Relaxed structures: R-3m KYS2(10-14) on R-3m KHoS2(10-14)

1 cell of KYS2(10-14) on 1 of KHoS2(10-14), with [1-210] along [1-210]; the film is strained by −0.2% and −0.7% in the plane and +0.4% along its normal. The learned potential PET-MAD placed the film on the substrate, for up to three pairs of terminations. DFT then relaxed up to 6 Å on each side of the interface, with the rest of the substrate held and the rest of the film rigid, and the same atoms of each slab alone.

The interface (7 Ho, 14 K, 28 S and 7 Y atoms), relaxed in r2SCAN+rVV10:
56
Lattice="3.9996 0 0 0 8.6145 0 0 0 51.84" pbc="T T F"
K 0.006 6.004 6.641
S 2.002 8.479 6.637
Ho 0 1.606 7.025
S 2.002 3.525 6.991
S 0.001 1.724 9.672
Ho 1.999 3.644 9.742
K 2.002 7.886 9.744
S 0 5.494 9.92
S 2 3.63 12.521
K 0 1.187 12.705
Ho 0 5.494 12.705
S 2 7.358 12.888
S 0 5.487 15.445
K 2 3.044 15.629
Ho 2 7.351 15.629
S 0 0.601 15.812
S 2 7.344 18.369
Ho 0 0.593 18.552
K 0 4.901 18.552
S 2 2.458 18.736
S 0.005 0.602 21.299
Ho 2.006 2.468 21.483
K 2.007 6.775 21.477
S 0.006 4.333 21.663
S 2.009 2.479 24.229
K 0.01 0.042 24.411
Ho 0.01 4.345 24.409
S 2.01 6.212 24.582
S 0.014 4.345 27.157
K 2.015 1.922 27.345
Y 2.014 6.224 27.343
S 0.015 8.107 27.523
S 2.017 6.229 30.105
K 0.018 3.806 30.289
Y 0.018 8.111 30.284
S 2.017 1.377 30.466
S 0.019 8.106 33.043
Y 2.018 1.373 33.227
K 2.018 5.68 33.227
S 0.017 3.255 33.414
S 2.019 1.366 35.992
Y 0.018 3.247 36.176
K 0.018 7.555 36.176
S 2.017 5.13 36.363
S 0.019 3.241 38.941
K 2.018 0.815 39.125
Y 2.018 5.122 39.125
S 0.017 7.005 39.312
S 2.019 5.123 41.904
K 0.02 2.731 42.084
Y 0.018 6.976 42.086
S 2.017 0.279 42.159
Y 2.017 0.399 44.805
S 0.02 7.093 44.839
S 0.019 2.142 45.19
K 2.023 4.615 45.192

The strained slab of R-3m KYS2(10-14) alone (7 K, 14 S and 7 Y atoms), relaxed in r2SCAN+rVV10:
28
Lattice="3.9996 0 0 0 8.6145 0 0 0 32" pbc="T T F"
K 2.025 1.891 6.984
S 0.024 4.375 6.986
S 0.024 8.03 7.339
Y 2.023 6.119 7.377
S 2.023 6.232 10.014
K 0.023 3.78 10.102
Y 0.023 8.148 10.097
S 2.022 1.384 10.27
S 0.023 8.115 12.868
Y 2.022 1.381 13.052
K 2.022 5.688 13.053
S 0.022 3.264 13.24
S 2.023 1.375 15.817
Y 0.022 3.256 16.001
K 0.023 7.563 16.002
S 2.021 5.138 16.189
S 0.023 3.249 18.766
K 2.022 0.823 18.95
Y 2.022 5.13 18.95
S 0.022 7.013 19.138
S 2.023 5.132 21.73
K 0.025 2.74 21.909
Y 0.022 6.984 21.912
S 2.022 0.287 21.985
Y 2.022 0.407 24.63
S 0.025 7.101 24.664
S 0.024 2.15 25.016
K 2.027 4.623 25.018
